Relaxed point defects in Ga2Te3 (Cc)

Each is one defect in a periodic cell, named by the atoms that it adds and removes. Nearby atoms may have rearranged, and its site needn't be the most stable one. Unless it was free, the lattice is the bulk crystal's, which may come from another functional.

Co in place of one Ga atom (CoGa19Te30, atomic moments summing to 1.9 μB), relaxed in r2SCAN+rVV10:
50
Lattice="-9.5476 0 6.8385 -8.5289 -6.317 -6.8104 8.5289 -6.317 6.8104" pbc="T T T"
Te -8.198 -5.358 -4.251
Ga -9.663 -7.388 -3.416
Te -5.979 -5.238 -0.992
Te -13.219 -5.284 -0.946
Te -9.36 -7.289 -0.76
Te -2.125 -7.28 -0.768
Te -5.984 -9.302 -0.743
Te -2.343 -3.013 -0.744
Ga -3.426 -9.488 0.015
Ga -10.842 -5.214 0.008
Ga -3.633 -5.232 0.024
Ga -7.02 -3.129 0.042
Te -14.38 -7.385 2.44
Te -7.126 -7.374 2.41
Te -3.513 -1.076 2.442
Te 0.113 -7.377 2.462
Te -10.741 -9.617 2.705
Te -3.496 -9.639 2.669
Te -10.501 -5.341 2.651
Te -3.266 -5.345 2.661
Te -7.14 -3.318 2.686
Te 0.102 -3.326 2.665
Ga -0.921 -9.536 3.418
Ga -12.02 -7.389 3.424
Ga -4.773 -7.419 3.401
Ga 2.483 -7.399 3.414
Ga -11.808 -3.166 3.439
Ga 2.658 -3.193 3.419
Ga -8.182 -9.47 3.48
Ga -4.589 -3.184 3.45
Te -8.3 -5.304 5.844
Te 6.281 -5.219 5.819
Te -1.079 -5.263 5.864
Te -4.444 -7.316 6.048
Te -8.34 -9.354 6.116
Te -1.046 -9.297 6.067
Te 2.84 -7.254 6.066
Te -4.7 -3.004 6.097
Te -8.11 -0.936 6.079
Co -9.502 -11.539 6.839
Ga -5.782 -9.484 6.848
Ga -5.93 -5.26 6.838
Ga 1.295 -5.219 6.839
Ga -9.324 -3.152 6.853
Ga -2.141 -3.141 6.856
Te -2.2 -7.393 9.215
Te -5.839 -9.644 9.507
Te -5.549 -5.351 9.47
Te 1.636 -5.335 9.476
Ga 0.137 -7.397 10.273

Co in place of one Ga atom (CoGa19Te30, charge +2, atomic moments summing to 3.2 μB), relaxed in r2SCAN+rVV10:
50
Lattice="-9.5476 0 6.8385 -8.5289 -6.317 -6.8104 8.5289 -6.317 6.8104" pbc="T T T"
Te -8.184 -5.348 -4.247
Ga -9.668 -7.367 -3.395
Te -5.973 -5.213 -1.056
Te -13.204 -5.251 -1.016
Te -2.113 -7.293 -0.781
Te -5.976 -9.305 -0.712
Te -9.341 -7.285 -0.74
Te -2.367 -2.997 -0.723
Ga -3.417 -9.499 0.023
Ga -3.634 -5.251 0.002
Ga -10.849 -5.219 0.015
Ga -7.047 -3.144 0.056
Te -14.39 -7.392 2.39
Te -7.135 -7.36 2.446
Te 0.121 -7.36 2.421
Te -3.503 -1.075 2.404
Te -3.288 -5.344 2.636
Te -10.731 -9.609 2.701
Te -3.482 -9.638 2.68
Te -10.514 -5.337 2.651
Te -7.143 -3.326 2.708
Te 0.097 -3.315 2.705
Ga -0.915 -9.518 3.418
Ga -12.043 -7.386 3.417
Ga -4.771 -7.421 3.424
Ga 2.481 -7.39 3.417
Ga -4.587 -3.173 3.445
Ga 2.656 -3.176 3.449
Ga -8.181 -9.48 3.485
Ga -11.81 -3.162 3.456
Te -1.054 -5.24 5.791
Te 6.301 -5.222 5.773
Te -8.306 -5.339 5.891
Te -8.357 -9.378 6.13
Te -1.071 -9.269 6.081
Te -4.425 -7.328 6.066
Te 2.838 -7.276 6.061
Te -4.714 -2.983 6.092
Te -8.101 -0.963 6.092
Co -9.512 -11.57 6.848
Ga -5.913 -5.259 6.844
Ga 1.309 -5.238 6.842
Ga -5.8 -9.505 6.861
Ga -9.344 -3.173 6.867
Ga -2.161 -3.143 6.852
Te -2.184 -7.394 9.193
Te -5.844 -9.645 9.533
Te -5.552 -5.337 9.475
Te 1.656 -5.338 9.468
Ga 0.155 -7.398 10.28

Co in place of one Ga atom (CoGa19Te30, charge -2, atomic moments summing to 1.9 μB), loosely relaxed in r2SCAN+rVV10:
50
Lattice="-9.5476 0 6.8385 -8.5289 -6.317 -6.8104 8.5289 -6.317 6.8104" pbc="T T T"
Te -8.142 -5.352 -4.245
Ga -9.635 -7.336 -3.435
Te -5.971 -5.243 -1
Te -13.232 -5.261 -0.901
Te -9.375 -7.277 -0.765
Te -2.134 -7.303 -0.759
Te -6.004 -9.296 -0.728
Te -2.334 -3.022 -0.749
Co -0.085 -11.542 0.022
Ga -3.422 -9.547 -0.025
Ga -10.854 -5.216 0.024
Ga -3.615 -5.233 -0.008
Ga -7.024 -3.127 0.018
Te -14.351 -7.399 2.445
Te -7.111 -7.39 2.429
Te -3.488 -1.077 2.415
Te 0.106 -7.377 2.481
Te -3.255 -5.344 2.641
Te 0.102 -3.299 2.639
Te -10.726 -9.645 2.708
Te -3.49 -9.625 2.654
Te -10.495 -5.35 2.671
Te -7.124 -3.336 2.662
Ga -0.91 -9.569 3.402
Ga -11.991 -7.42 3.438
Ga -4.75 -7.412 3.404
Ga 2.488 -7.39 3.407
Ga -11.82 -3.174 3.446
Ga -4.572 -3.173 3.42
Ga 2.642 -3.188 3.436
Ga -8.165 -9.476 3.534
Te 6.133 -5.304 5.8
Te -8.326 -5.304 5.887
Te -1.074 -5.245 5.865
Te -4.421 -7.257 6.047
Te -8.33 -9.442 6.139
Te -1.053 -9.324 6.064
Te 2.814 -7.266 6.058
Te -4.673 -3.005 6.073
Te -8.124 -0.87 6.106
Ga -5.8 -9.414 6.8
Ga -5.955 -5.231 6.836
Ga 1.293 -5.217 6.848
Ga -9.276 -3.088 6.807
Ga -2.127 -3.124 6.871
Te -2.185 -7.407 9.247
Te -5.837 -9.621 9.474
Te 1.625 -5.35 9.479
Te -5.543 -5.336 9.477
Ga 0.153 -7.426 10.328

Co in place of one Ga atom (CoGa19Te30, charge -4), loosely relaxed in r2SCAN+rVV10:
50
Lattice="-9.5476 0 6.8385 -8.5289 -6.317 -6.8104 8.5289 -6.317 6.8104" pbc="T T T"
Te -8.24 -5.195 -4.024
Ga -9.602 -7.369 -3.492
Te -5.926 -5.264 -0.927
Te -13.235 -5.225 -0.852
Te -6.03 -9.339 -0.759
Te -9.421 -7.256 -0.8
Te -2.144 -7.349 -0.742
Te -2.34 -3.015 -0.732
Ga -10.791 -5.067 0.01
Ga -7.153 -3.168 -0.027
Ga -3.576 -5.261 0.069
Ga -0.01 -11.579 0.182
Ga -3.484 -9.479 0.219
Te -0.072 -7.639 2.383
Te -3.494 -1.097 2.391
Te -14.416 -7.357 2.469
Te -7.168 -7.376 2.457
Te 0.11 -3.403 2.633
Te -7.092 -3.341 2.644
Te -10.727 -9.628 2.684
Te -10.56 -5.389 2.697
Te -3.232 -5.41 2.716
Te -3.355 -9.741 2.823
Ga 2.272 -7.309 3.318
Co -1.054 -9.594 3.432
Ga -4.756 -7.569 3.357
Ga -4.536 -3.208 3.401
Ga 2.633 -3.187 3.415
Ga -8.161 -9.511 3.508
Ga -12.053 -7.432 3.47
Ga -11.836 -3.203 3.454
Te -1.053 -9.277 5.814
Te -8.247 -5.277 5.847
Te -1.083 -5.302 5.869
Te 6.179 -5.218 5.896
Te -4.438 -7.282 6.049
Te 2.745 -7.311 5.993
Te -8.036 -0.985 6.046
Te -4.635 -2.982 6.06
Te -8.343 -9.306 6.168
Ga 1.298 -5.26 6.819
Ga -5.887 -5.207 6.828
Ga -9.32 -3.162 6.832
Ga -2.086 -3.132 6.842
Ga -5.779 -9.41 6.904
Te -2.215 -7.423 9.238
Te -5.868 -9.552 9.547
Te 1.675 -5.395 9.46
Te -5.557 -5.304 9.459
Ga 0.157 -7.454 10.221

Co in place of one Ga atom (CoGa19Te30, charge -3, atomic moments summing to 1.2 μB), loosely relaxed in r2SCAN+rVV10:
50
Lattice="-9.5476 0 6.8385 -8.5289 -6.317 -6.8104 8.5289 -6.317 6.8104" pbc="T T T"
Te -8.291 -5.222 -4.086
Ga -9.632 -7.371 -3.476
Te -5.942 -5.262 -0.961
Te -13.214 -5.236 -0.896
Te -6.019 -9.338 -0.784
Te -9.394 -7.251 -0.801
Te -2.145 -7.308 -0.762
Te -2.339 -3.014 -0.75
Ga -3.598 -5.24 0.035
Ga -10.795 -5.092 0.002
Ga -7.106 -3.162 0.021
Ga -0.038 -11.577 0.126
Ga -3.472 -9.464 0.154
Te 0.048 -7.497 2.295
Te -7.126 -7.392 2.446
Te -3.504 -1.093 2.381
Te -14.396 -7.344 2.468
Te 0.099 -3.375 2.644
Te -10.743 -9.641 2.683
Te -10.533 -5.377 2.682
Te -3.249 -5.396 2.675
Te -7.109 -3.331 2.703
Te -3.405 -9.714 2.754
Ga 2.344 -7.31 3.335
Co -1.028 -9.44 3.414
Ga -4.735 -7.543 3.368
Ga -12.031 -7.417 3.446
Ga -11.84 -3.204 3.435
Ga -4.545 -3.2 3.408
Ga 2.647 -3.186 3.388
Ga -8.177 -9.509 3.462
Te -8.256 -5.278 5.824
Te 6.16 -5.217 5.847
Te -1.007 -9.302 5.891
Te -1.084 -5.286 5.88
Te -4.446 -7.283 6.04
Te 2.746 -7.309 6.01
Te -8.315 -9.339 6.106
Te -4.632 -2.994 6.057
Te -8.062 -0.986 6.05
Ga 1.302 -5.251 6.805
Ga -5.905 -5.208 6.826
Ga -9.326 -3.177 6.836
Ga -2.082 -3.115 6.84
Ga -5.762 -9.435 6.877
Te -2.226 -7.394 9.283
Te -5.522 -5.295 9.443
Te -5.873 -9.593 9.517
Te 1.671 -5.363 9.452
Ga 0.156 -7.42 10.224

Co in place of one Ga atom (CoGa19Te30, charge -1, atomic moments summing to 2.6 μB), loosely relaxed in r2SCAN+rVV10:
50
Lattice="-9.5476 0 6.8385 -8.5289 -6.317 -6.8104 8.5289 -6.317 6.8104" pbc="T T T"
Te -8.211 -5.365 -4.252
Ga -9.673 -7.388 -3.422
Te -5.979 -5.241 -0.996
Te -13.224 -5.269 -0.921
Te -9.356 -7.283 -0.766
Te -2.125 -7.295 -0.761
Te -5.982 -9.311 -0.74
Te -2.354 -3.018 -0.742
Ga -3.412 -9.511 -0.002
Ga -10.846 -5.22 0.013
Ga -3.626 -5.238 -0.002
Ga -7.019 -3.128 0.033
Te -14.367 -7.384 2.437
Te -7.118 -7.383 2.415
Te -3.524 -1.075 2.431
Te 0.106 -7.372 2.453
Te -3.268 -5.347 2.642
Te -10.743 -9.624 2.693
Te -3.493 -9.62 2.664
Te -10.502 -5.35 2.658
Te -7.133 -3.316 2.68
Te 0.103 -3.322 2.657
Ga -0.921 -9.534 3.411
Ga -12.011 -7.403 3.434
Ga -4.765 -7.41 3.408
Ga 2.474 -7.403 3.412
Ga -11.808 -3.17 3.445
Ga -4.582 -3.183 3.444
Ga 2.654 -3.185 3.424
Ga -8.181 -9.472 3.479
Te -8.298 -5.295 5.886
Te -1.079 -5.255 5.877
Te 6.269 -5.274 5.9
Te -8.325 -9.371 6.105
Te -1.047 -9.317 6.065
Te -4.428 -7.295 6.054
Te 2.821 -7.264 6.06
Te -4.7 -3.002 6.095
Te -8.133 -0.925 6.067
Co -9.493 -11.529 6.849
Ga -5.783 -9.447 6.829
Ga -5.93 -5.246 6.847
Ga 1.296 -5.219 6.838
Ga -9.321 -3.13 6.835
Ga -2.139 -3.126 6.853
Te -2.208 -7.397 9.215
Te -5.83 -9.631 9.49
Te -5.556 -5.351 9.49
Te 1.644 -5.339 9.473
Ga 0.138 -7.396 10.263

Co in place of one Ga atom (CoGa19Te30, charge +1, atomic moments summing to 1.3 μB), relaxed in r2SCAN+rVV10:
50
Lattice="-9.5476 0 6.8385 -8.5289 -6.317 -6.8104 8.5289 -6.317 6.8104" pbc="T T T"
Te -8.219 -5.287 -4.093
Ga -9.694 -7.387 -3.378
Te -13.211 -5.222 -1.039
Te -5.987 -5.277 -0.943
Te -2.122 -7.294 -0.792
Te -2.36 -2.99 -0.756
Te -5.975 -9.325 -0.741
Te -9.359 -7.3 -0.739
Ga -10.861 -5.228 0.004
Ga -3.609 -5.237 0.003
Ga -7.064 -3.161 0.043
Ga 0.001 -11.554 0.083
Ga -3.438 -9.48 0.054
Te 0.073 -7.455 2.416
Te -14.397 -7.369 2.436
Te -7.154 -7.339 2.445
Te -3.516 -1.043 2.414
Te -10.509 -5.341 2.636
Te -3.257 -5.344 2.644
Te -10.761 -9.638 2.697
Te -3.395 -9.585 2.696
Te -7.114 -3.313 2.704
Te 0.076 -3.339 2.688
Ga -8.199 -9.465 3.443
Co -0.938 -9.499 3.409
Ga -12.028 -7.391 3.412
Ga -4.771 -7.426 3.383
Ga 2.448 -7.415 3.407
Ga -11.784 -3.151 3.428
Ga -4.556 -3.169 3.439
Ga 2.645 -3.184 3.428
Te -1.059 -5.278 5.841
Te 6.189 -5.254 5.85
Te -8.319 -5.275 5.881
Te -1.04 -9.362 5.969
Te -4.443 -7.28 6.032
Te -8.299 -9.324 6.11
Te 2.798 -7.3 6.052
Te -4.689 -3.008 6.091
Te -8.039 -0.964 6.072
Ga 1.307 -5.236 6.833
Ga -5.746 -9.454 6.856
Ga -5.943 -5.245 6.858
Ga -2.141 -3.167 6.858
Ga -9.366 -3.14 6.872
Te -2.136 -7.416 9.132
Te -5.822 -9.648 9.508
Te -5.578 -5.353 9.491
Te 1.684 -5.302 9.471
Ga 0.19 -7.378 10.234
